Relaxed surfaces of PGaSiN4 (R3)

Miller indices refer to the conventional cell with roughly a = 13.3 Å, c = 8.9 Å. A slab's termination, or an adsorbate's site, needn't be the most stable one. Unless it was free, the lattice is the bulk crystal's, which may come from another functional.

A (11-20) slab (12 Ga, 48 N, 12 P and 12 Si atoms), relaxed in r2SCAN with the first 36 atoms held:
84
Lattice="8.2501 0 0 3.1427 8.2406 0 0 0 26.0675" pbc="T T F"
Ga 7.266 4.346 10.837
Si 6.282 1.559 10.926
P 8.305 7.086 10.86
Si 5.526 8.14 11.153
Ga 3.399 2.674 11.262
P 4.465 5.404 11.255
N 4.266 7.006 11.519
N 2.023 1.467 11.76
N 3.171 4.526 11.773
N 7.028 7.559 11.771
N 7.647 1.23 11.914
N 8.748 3.686 11.891
N 9.448 6.506 11.891
N 5.027 2.029 12.011
N 5.834 4.868 11.979
P 8.915 2.124 12.391
Si 9.848 4.912 12.422
Ga 10.937 7.636 12.394
P 5.133 2.003 13.646
Si 6.089 4.78 13.682
Ga 7.247 7.499 13.662
N 0.865 2.061 14.014
N 9.953 4.888 14.147
N 5.514 0.486 14.162
N 3.656 2.423 14.234
N 6.208 3.119 14.169
N 7.474 5.681 14.155
N 2.963 7.554 14.275
N 4.702 5.499 14.394
N 5.606 8.03 14.538
Si 2.306 1.496 14.785
Ga 3.351 4.236 14.839
P 4.37 7.004 14.906
P 8.733 5.34 15.14
Ga 7.72 2.57 15.203
Si 9.861 8.054 15.23
N 6.607 6.174 7.219
N 4.248 0.816 7.419
N 1.791 1.597 7.449
Si 0.453 0.665 7.544
N 2.981 4.635 7.516
P 2.574 6.14 7.515
N 3.698 7.234 7.481
N 5.551 3.414 7.557
N 9.343 6.561 7.61
N 7.242 1.365 7.711
N 8.169 3.917 7.973
Ga 5.757 0.179 8.112
Ga 1.652 3.359 8.063
Si 7.862 5.64 8.075
P 6.857 2.925 8.222
P 3.13 1.153 8.388
Si 4.323 3.927 8.513
Ga 5.443 6.616 8.476
N 3.262 2.684 9.266
N 2.491 0.044 9.442
N 4.646 5.206 9.632
N 7.89 5.876 9.848
N 6.705 2.812 9.862
N 5.822 0.121 10.068
N 9.144 6.675 16.006
N 8.274 4.128 16.162
N 7.164 1.088 16.286
N 2.15 1.789 16.521
N 4.268 6.974 16.494
N 3.217 4.348 16.801
Ga 1.516 0.253 17.547
P 2.525 3.054 17.567
Si 3.735 5.831 17.633
P 7.03 1.111 17.915
Si 8.186 3.984 17.92
Ga 9.122 6.686 17.988
N 6.981 2.719 18.322
N 5.667 0.341 18.365
Si 4.101 0.76 18.51
N 3.82 2.396 18.457
N 1.382 3.433 18.547
Ga 5.305 3.506 18.47
N 7.729 5.536 18.526
N 8.174 0.121 18.611
N 5.094 5.303 18.581
N 2.662 6.86 18.588
N 6.137 7.812 18.619
P 6.365 6.198 19.334

A (10-11) slab (12 Ga, 48 N, 12 P and 12 Si atoms), relaxed in r2SCAN with the first 40 atoms held:
84
Lattice="8.2501 0 0 -2.5537 7.8449 0 0 0 28.7548" pbc="T T F"
P 1.816 7.09 11.377
N 2.963 0.07 11.513
Si 1.175 4.1 11.666
N -1.643 5.979 11.675
N 2.54 3.086 11.904
N 5.165 3.342 12.025
N 5.606 0.097 12.057
N 1.579 5.688 12.185
Si -0.942 7.365 12.44
N 0.406 0.782 12.452
N -0.08 3.423 12.635
Ga 6.542 4.399 12.79
P 3.808 3.149 12.916
P 0.026 2.018 13.472
Si 5.449 0.783 13.638
N 4.008 1.735 13.715
N 3.64 4.395 13.982
Ga 2.158 5.639 13.99
N 6.798 1.738 14.138
N -0.452 7.103 14.076
N 6.314 4.937 14.635
N 1.101 2.159 14.696
Ga 2.612 0.991 14.772
N 2.74 7.31 14.772
N 0.726 4.942 15.034
P -0.643 5.839 15.111
Si 4.741 4.588 15.304
Si 0.981 3.446 15.853
Ga 6.494 2.176 15.999
N 4.846 3.106 16.19
P 3.197 7.059 16.334
N 4.34 5.877 16.382
N 3.185 1.022 16.586
N -0.841 6.456 16.612
N -0.405 3.218 16.84
N 2.367 3.517 16.869
N 6.399 0.555 17.009
P 3.626 2.499 17.096
N 1.92 6.531 17.215
Si 0.419 7.363 17.385
Ga 7.211 1.734 7.204
N 0.104 0.153 7.342
N 3.157 0.287 7.775
N 5.817 0.47 7.818
N -0.264 3.243 7.792
Si 1.563 0.233 8.331
Si 4.584 7.417 8.346
P 4.403 0.531 8.696
N -1.01 6.516 9.107
Ga 0.63 5.735 9.153
P 0.105 2.761 9.285
N 1.259 1.574 9.407
N 4.369 1.857 9.648
N 5.622 4.469 9.587
N 2.014 6.947 9.714
N 4.875 6.961 9.91
N 0.764 4.097 10.007
N 7.057 2.159 10.14
P 6.095 5.849 10.1
Si 5.523 2.984 10.32
Ga 2.704 1.728 10.612
Ga 7.242 0.56 11.159
Ga 5.81 6.121 17.602
Ga 2.154 4.875 18.158
P -0.772 3.633 18.4
N 6.086 4.484 18.466
Si 6.942 0.7 18.704
N 4.047 2.451 18.69
N 5.78 7.562 18.827
N 0.435 4.584 18.998
N 0.182 7.488 19.135
N 7.173 2.286 19.196
Si 4.788 3.874 19.422
N 3.575 5.117 19.379
Ga 4.196 0.827 19.601
N 3.238 7.811 19.788
Si 0.37 5.873 20.126
P -1.39 7.8 20.051
P 3.206 6.282 20.549
N -1.093 6.304 20.858
N 5.322 3.56 21.024
N 1.719 6.094 21.026
Ga 5.746 5.305 21.476
N 4.277 6.336 21.733

A (0001) slab (24 Ga, 96 N, 24 P and 24 Si atoms), relaxed in r2SCAN with the first 84 atoms held:
168
Lattice="13.3515 0 0 6.6758 11.5628 0 0 0 24.552" pbc="T T F"
N 11.215 6.407 9.91
N 15.547 6.509 9.91
N 13.292 10.21 9.91
Si 10.663 0.131 10.039
Si 1.458 2.263 10.039
N 4.843 2.376 9.965
N 8.872 3.006 9.965
N 15.428 3.873 10.031
P 14.516 5.234 10.044
N 6.312 6.181 9.965
N 8.991 7.828 10.031
P 10.627 7.937 10.044
Si 7.906 9.168 10.039
P 14.912 9.954 10.044
N 15.635 11.425 10.031
Ga 7.818 1.386 10.053
Ga 3.967 4.099 10.053
Ga 8.242 6.078 10.053
N 13.11 2.422 10.217
N 18.051 10.142 10.217
N 8.894 10.561 10.217
N 11.135 1.105 11.375
N 2.065 1.367 11.375
N 6.827 9.091 11.375
N 4.319 0.074 11.518
Si 5.09 1.621 11.503
P 12.121 2.403 11.505
Si 9.402 3.597 11.503
N 11.128 3.704 11.518
N 13.73 5.384 11.47
Ga 11.82 5.476 11.496
Si 5.535 6.344 11.503
Ga 16.051 7.498 11.496
N 4.58 7.785 11.518
N 11.149 8.543 11.47
N 15.175 9.198 11.47
P 18.562 9.295 11.505
Ga 12.184 10.151 11.496
P 9.372 11.428 11.505
N 6.806 1.379 11.702
N 4.467 4.979 11.702
N 8.754 5.205 11.702
N 4.539 2.552 12.85
N 8.871 2.655 12.85
N 6.617 6.355 12.85
N 12.988 2.326 12.905
N 18.194 10.085 12.905
N 8.872 10.714 12.905
N 8.752 0.018 12.971
Ga 10.643 0.245 12.993
P 7.841 1.38 12.984
Ga 1.567 2.223 12.993
N 2.316 3.974 12.971
P 3.951 4.082 12.984
Si 14.582 5.314 12.979
P 8.236 6.1 12.984
N 8.959 7.57 12.971
Si 10.663 7.84 12.979
Ga 7.818 9.094 12.993
Si 14.81 9.971 12.979
N 11.375 6.288 13.157
N 15.57 6.707 13.157
N 13.11 10.131 13.157
N 13.503 5.237 14.315
N 11.135 8.813 14.315
N 15.416 9.075 14.315
N 7.054 1.53 14.41
Ga 5.144 1.621 14.436
Si 12.211 2.49 14.443
Ga 9.375 3.644 14.436
N 4.474 4.689 14.41
N 8.5 5.344 14.41
P 11.886 5.441 14.445
Ga 5.508 6.297 14.436
P 16.048 7.573 14.445
Si 18.441 9.33 14.443
P 12.121 10.111 14.445
Si 9.402 11.306 14.443
N 11.255 3.931 14.457
N 17.671 7.782 14.457
N 11.128 11.413 14.457
N 11.143 1.124 14.642
N 2.078 1.351 14.642
N 6.806 9.088 14.642
N 8.921 0.109 6.777
N 2.309 3.783 6.777
N 8.797 7.671 6.777
N 13.22 2.663 6.974
N 11.997 6.313 7.042
N 15.238 7.234 7.042
N 12.82 9.579 7.042
N 17.787 10.117 6.974
N 9.048 10.345 6.974
N 4.749 2.411 7.238
N 8.888 2.907 7.238
Ga 13.89 6.009 7.165
N 6.389 6.244 7.238
Ga 11.611 8.092 7.165
Ga 14.554 9.024 7.165
Si 8.14 1.481 7.334
P 14.706 2.637 7.32
Si 3.888 3.773 7.334
Si 7.999 6.309 7.334
P 8.283 9.071 7.32
P 17.066 11.417 7.32
N 6.858 1.311 8.402
N 4.382 4.968 8.402
N 8.787 5.284 8.402
N 4.608 0.087 8.52
N 10.999 0.833 8.491
N 1.898 1.621 8.491
P 5.229 1.598 8.506
Ga 12.119 2.424 8.471
P 9.353 3.729 8.506
N 10.972 3.947 8.52
P 5.445 6.236 8.506
N 4.447 7.528 8.52
N 7.131 9.109 8.491
Ga 18.545 9.283 8.471
Ga 9.391 11.418 8.471
Si 11.759 5.473 8.556
Si 16.084 7.447 8.556
Si 12.212 10.205 8.556
N 13.465 5.167 8.823
N 11.094 8.881 8.823
N 15.496 9.078 8.823
N 13.299 2.578 15.709
N 17.821 10.228 15.709
N 8.935 10.319 15.709
P 10.645 0.207 15.925
P 1.532 2.241 15.925
N 11.433 6.125 15.873
N 15.682 6.839 15.873
P 7.85 9.115 15.925
N 12.939 10.162 15.873
N 9.027 0.144 15.986
Si 7.931 1.449 15.962
N 2.287 3.673 15.986
Si 3.965 3.97 15.962
Si 8.131 6.144 15.962
N 8.713 7.746 15.986
N 4.667 2.397 16.139
N 8.943 2.843 16.139
Ga 14.509 5.276 16.065
N 6.418 6.323 16.139
Ga 10.666 7.923 16.065
Ga 14.88 9.927 16.065
P 5.319 1.337 17.131
P 9.534 3.938 17.131
P 5.174 6.288 17.131
Si 12.006 5.131 17.194
Si 16.256 7.832 17.194
Si 11.792 10.163 17.194
N 6.845 1.293 17.254
Ga 12.736 1.81 17.334
N 4.373 4.988 17.254
N 8.809 5.281 17.254
Ga 18.767 10.125 17.334
Ga 8.551 11.19 17.334
N 11.478 0.458 17.367
N 1.333 1.393 17.367
N 7.216 9.711 17.367
N 4.441 0.128 17.64
N 11.021 3.782 17.64
N 13.547 5.105 17.631
N 4.566 7.653 17.64
N 11 8.841 17.631
N 15.508 9.179 17.631

A (10-10) slab (18 Ga, 72 N, 18 P and 18 Si atoms), relaxed in r2SCAN with the first 52 atoms held:
126
Lattice="8.8195 0 0 0 13.3515 0 0 0 25.2765" pbc="T T F"
N 2.419 4.467 10.598
N 7.972 4.46 10.578
N 7.972 8.74 10.841
N 2.419 8.754 10.824
N 8.299 0.131 10.853
N 5.032 0.151 10.856
Ga 6.649 1.142 10.86
P 0.761 1.165 10.854
Si 3.696 1.231 10.934
N 2.187 0.378 11.003
N 5.127 8.5 10.964
Ga 2.213 11.82 11.095
Si 8.099 11.766 11.095
P 5.162 11.886 11.061
Si 6.635 8.134 11.737
Ga 0.77 8.242 11.697
P 3.701 8.236 11.719
N 0.681 6.312 11.8
P 8.102 5.445 11.876
Ga 5.152 5.508 11.917
N 6.814 6.434 11.896
N 3.874 11.375 11.907
N 6.561 11.519 11.85
Si 2.219 5.535 11.964
N 3.566 6.617 11.975
N 0.626 11.215 12.026
N 0.626 2.196 12.129
N 3.874 2.219 12.326
N 6.561 2.196 12.479
Ga 2.213 2.7 13.118
Si 8.099 2.727 13.071
P 5.162 2.696 13.193
N 8.114 4.452 13.178
N 3.688 8.959 13.19
N 6.627 8.752 13.346
N 5.174 4.319 13.401
N 2.234 4.58 13.405
N 0.748 8.991 13.448
Si 3.696 10.663 13.459
P 0.761 10.627 13.556
Ga 6.649 10.643 13.573
N 2.187 11.149 14.163
N 5.032 11.135 14.432
N 8.299 11.143 14.452
N 5.032 2.065 14.695
N 8.299 2.078 14.679
N 2.092 6.827 14.711
N 5.359 6.806 14.707
Ga 3.71 7.818 14.714
P 6.64 7.841 14.708
N 2.187 1.824 14.818
Si 0.756 7.906 14.788
P 3.666 7.546 6.714
N 2.414 6.333 6.825
N 8.039 6.67 6.833
N 5.092 6.635 7.021
N 8.061 2.009 7.122
N 5.371 2.541 7.053
N 2.034 2.758 7.135
P 8.115 4.951 7.055
Ga 5.186 4.575 7.259
Si 2.185 4.566 7.401
Ga 0.87 7.125 7.585
Ga 3.664 1.873 7.688
Si 6.613 7.038 7.667
Si 0.753 1.709 7.78
P 6.667 1.828 7.797
P 2.252 12.093 7.792
N 0.955 13.265 7.856
N 3.598 13.237 7.966
N 6.46 0.098 8.081
N 0.657 4.953 8.138
N 6.787 5.061 8.231
N 3.539 8.653 8.239
N 3.622 4.541 8.311
Ga 8.139 12.543 8.343
N 6.777 8.623 8.458
N 0.687 8.763 8.619
Si 5.029 12.719 8.607
Ga 5.083 9.275 9.166
Si 2.262 9.38 9.152
P 8.082 9.285 9.293
N 2.219 11.146 9.255
N 6.651 2.361 9.382
N 0.745 2.07 9.516
N 8.057 10.965 9.472
N 5.168 11.289 9.524
N 3.714 2.297 9.626
Si 6.62 4.042 9.675
Ga 0.761 3.926 9.792
P 3.721 3.905 9.791
N 5.127 4.438 10.405
P 2.221 5.196 14.943
N 8.063 7.073 14.882
Si 5.149 5.096 14.958
Ga 8.15 5.114 14.984
Ga 6.703 1.411 15.2
Si 3.66 1.406 15.407
N 6.569 13.018 15.638
P 0.747 1.579 15.709
N 3.633 4.892 15.71
N 0.613 13.3 15.74
N 6.526 4.569 15.848
N 0.962 4.68 15.782
P 5.172 12.195 15.827
N 3.854 13.149 15.76
Ga 2.145 12.227 15.897
Si 8.129 12.195 15.947
N 6.491 8.891 15.991
N 0.947 8.823 16.267
N 3.649 8.92 16.267
Si 5.107 9.817 16.312
P 2.257 9.661 16.666
Ga 8.104 9.715 16.75
N 0.711 2.241 17.09
N 5.18 11.247 17.071
N 2.27 11.017 17.317
N 8.127 11.356 17.349
N 3.761 1.916 17.41
Si 0.828 3.928 17.435
P 6.675 4.601 17.5
Ga 3.654 4.766 17.741
N 8.104 4.456 17.991
N 5.383 4.78 18.307
N 4.031 1.595 18.429
N 2.108 4.329 18.409
